Relaxed structures: F-43m CuCl(110) on Fm-3m MgO(100)

4 cells of CuCl(110) on 9 of MgO(100), with [1-11] along [011]; the film is strained by +2.0% and −3.8% in the plane and +0.9% along its normal. The learned potential PET-MAD placed the film on the substrate, for up to three pairs of terminations. DFT then relaxed up to 6 Å on each side of the interface, with the rest of the substrate held and the rest of the film rigid, and the same atoms of each slab alone.

The strained slab of F-43m CuCl(110) alone (48 Cl and 48 Cu atoms), relaxed in r2SCAN+rVV10:
96
Lattice="-8.8772 0 0 -2.9591 -8.8772 0 0 0 34.56" pbc="T T F"
Cl -6.005 -8.083 6.62
Cl -3.028 -5.876 6.625
Cl -8.955 -3.648 6.626
Cl -5.996 -1.422 6.622
Cu -4.017 -7.628 7.697
Cu -9.923 -5.403 7.703
Cu -6.967 -3.176 7.707
Cu -4.008 -0.969 7.705
Cu -6.48 -7.483 8.691
Cu -3.537 -5.252 8.683
Cu -9.439 -3.033 8.692
Cu -6.488 -0.803 8.688
Cl -8.917 -7.113 8.803
Cl -5.962 -4.887 8.802
Cl -2.997 -2.673 8.801
Cl -8.917 -0.45 8.801
Cu -3.697 -7.765 10.247
Cu -9.601 -5.552 10.256
Cu -6.649 -3.328 10.256
Cu -3.684 -1.115 10.256
Cl -5.987 -7.878 10.829
Cl -3.028 -5.658 10.822
Cl -8.945 -3.44 10.831
Cl -5.985 -1.219 10.826
Cu -9.688 -8.773 12.523
Cl -3.131 -8.788 12.524
Cl -9.049 -6.569 12.524
Cu -6.729 -6.553 12.523
Cl -6.09 -4.349 12.524
Cu -3.77 -4.334 12.523
Cl -3.131 -2.13 12.524
Cu -0.811 -2.115 12.523
Cl -6.09 -7.678 14.425
Cu -3.77 -7.663 14.424
Cl -3.131 -5.459 14.425
Cu -9.688 -5.444 14.424
Cl -9.049 -3.24 14.425
Cu -6.729 -3.224 14.424
Cl -6.09 -1.02 14.425
Cu -3.77 -1.005 14.424
Cu -9.688 -8.773 16.326
Cl -3.131 -8.788 16.327
Cl -9.049 -6.569 16.327
Cu -6.729 -6.553 16.326
Cl -6.09 -4.349 16.327
Cu -3.77 -4.334 16.326
Cl -3.131 -2.13 16.327
Cu -0.811 -2.115 16.326
Cl -6.09 -7.678 18.228
Cu -3.77 -7.663 18.227
Cl -3.131 -5.459 18.228
Cu -9.688 -5.444 18.227
Cl -9.049 -3.24 18.228
Cu -6.729 -3.224 18.227
Cl -6.09 -1.02 18.228
Cu -3.77 -1.005 18.227
Cu -9.688 -8.773 20.129
Cl -3.131 -8.788 20.13
Cl -9.049 -6.569 20.13
Cu -6.729 -6.553 20.129
Cl -6.09 -4.349 20.13
Cu -3.77 -4.334 20.129
Cl -3.131 -2.13 20.13
Cu -0.811 -2.115 20.129
Cl -6.09 -7.678 22.031
Cu -3.77 -7.663 22.03
Cl -3.131 -5.459 22.031
Cu -9.688 -5.444 22.03
Cl -9.049 -3.24 22.031
Cu -6.729 -3.224 22.03
Cl -6.09 -1.02 22.031
Cu -3.77 -1.005 22.03
Cl -8.946 -6.762 23.734
Cl -5.987 -4.543 23.734
Cl -3.028 -2.324 23.734
Cl -0.069 -0.105 23.734
Cu -9.625 -8.865 24.317
Cu -6.666 -6.646 24.317
Cu -3.707 -4.426 24.317
Cu -0.748 -2.207 24.317
Cl -5.925 -8.182 25.766
Cl -2.966 -5.963 25.766
Cl -8.884 -3.744 25.766
Cl -5.925 -1.524 25.766
Cu -3.461 -8.505 25.875
Cu -9.379 -6.285 25.875
Cu -6.42 -4.066 25.875
Cu -3.461 -1.847 25.875
Cu -9.87 -8.673 26.864
Cu -6.911 -6.454 26.864
Cu -3.952 -4.235 26.864
Cu -0.993 -2.015 26.864
Cl -8.904 -6.921 27.94
Cl -5.945 -4.702 27.94
Cl -2.986 -2.482 27.94
Cl -8.904 -0.263 27.94
